Relaxed crystal structures

Zn3BeTe4 (P-43m), relaxed in r2SCAN+rVV10:
{"group": "P-43m", "cell": {"a": 5.972}, "sites": [["Zn", "3c", 0, 0.5, 0.5], ["Be", "1a", 0, 0, 0], ["Te", "4e", 0.2393, 0.2393, 0.2393]]}

Cu3SbTe4 (I-42m), relaxed in r2SCAN+rVV10:
{"group": "I-42m", "cell": {"a": 6.049, "c": 11.995}, "sites": [["Cu", "2a", 0, 0, 0], ["Cu", "4d", 0, 0.5, 0.25], ["Sb", "2b", 0, 0, 0.5], ["Te", "8i", 0.2297, 0.2297, 0.136]]}

KNdTe2 (R-3m), relaxed in r2SCAN+rVV10:
{"group": "R-3m", "cell": {"a": 4.583, "c": 24.335}, "sites": [["K", "3a", 0, 0, 0], ["Nd", "3b", 0, 0, 0.5], ["Te", "6c", 0, 0, 0.2395]]}

Y2AuTe (Cmcm), relaxed in r2SCAN+rVV10:
{"group": "Cmcm", "cell": {"a": 4.046, "b": 23.439, "c": 4.452}, "sites": [["Y", "4c", 0, 0.0598, 0.25], ["Y", "4c", 0, 0.3324, 0.25], ["Au", "4c", 0, 0.457, 0.25], ["Te", "4c", 0, 0.1944, 0.25]]}

Zn3BeTe4 (I-42m), relaxed in r2SCAN+rVV10:
{"group": "I-42m", "cell": {"a": 5.971, "c": 11.92}, "sites": [["Be", "2a", 0, 0, 0], ["Zn", "2b", 0, 0, 0.5], ["Zn", "4d", 0, 0.5, 0.25], ["Te", "8i", 0.2368, 0.2368, 0.1198]]}
